Relaxed surfaces of NiGeO3 (Pnma)

Miller indices refer to the conventional cell with roughly a = 5.8 Å, b = 3.0 Å, c = 12.2 Å. A slab's termination, or an adsorbate's site, needn't be the most stable one. Unless it was free, the lattice is the bulk crystal's, which may come from another functional.

A (001) slab (4 Ge, 4 Ni and 12 O atoms), relaxed in r2SCAN+U:
20
Lattice="3.0232 0 0 0 5.7961 0 0 0 25.7888" pbc="T T F"
O 0.756 1.977 6.929
Ge 2.267 2.127 7.854
O 2.267 3.732 8.554
Ni 0.756 5.019 8.784
O 2.267 0.65 8.864
O 0.756 5.152 10.828
Ni 2.267 0.812 10.917
O 0.756 2.144 10.916
Ge 0.756 3.653 11.735
O 2.267 3.714 12.73
O 2.267 0.816 13.06
Ge 0.756 0.755 14.055
Ni 2.267 3.71 14.872
O 0.756 5.042 14.874
O 0.756 2.254 14.962
O 2.267 3.548 16.926
Ni 0.756 2.121 17.005
O 2.267 0.834 17.234
Ge 2.267 5.026 17.935
O 0.756 4.875 18.86
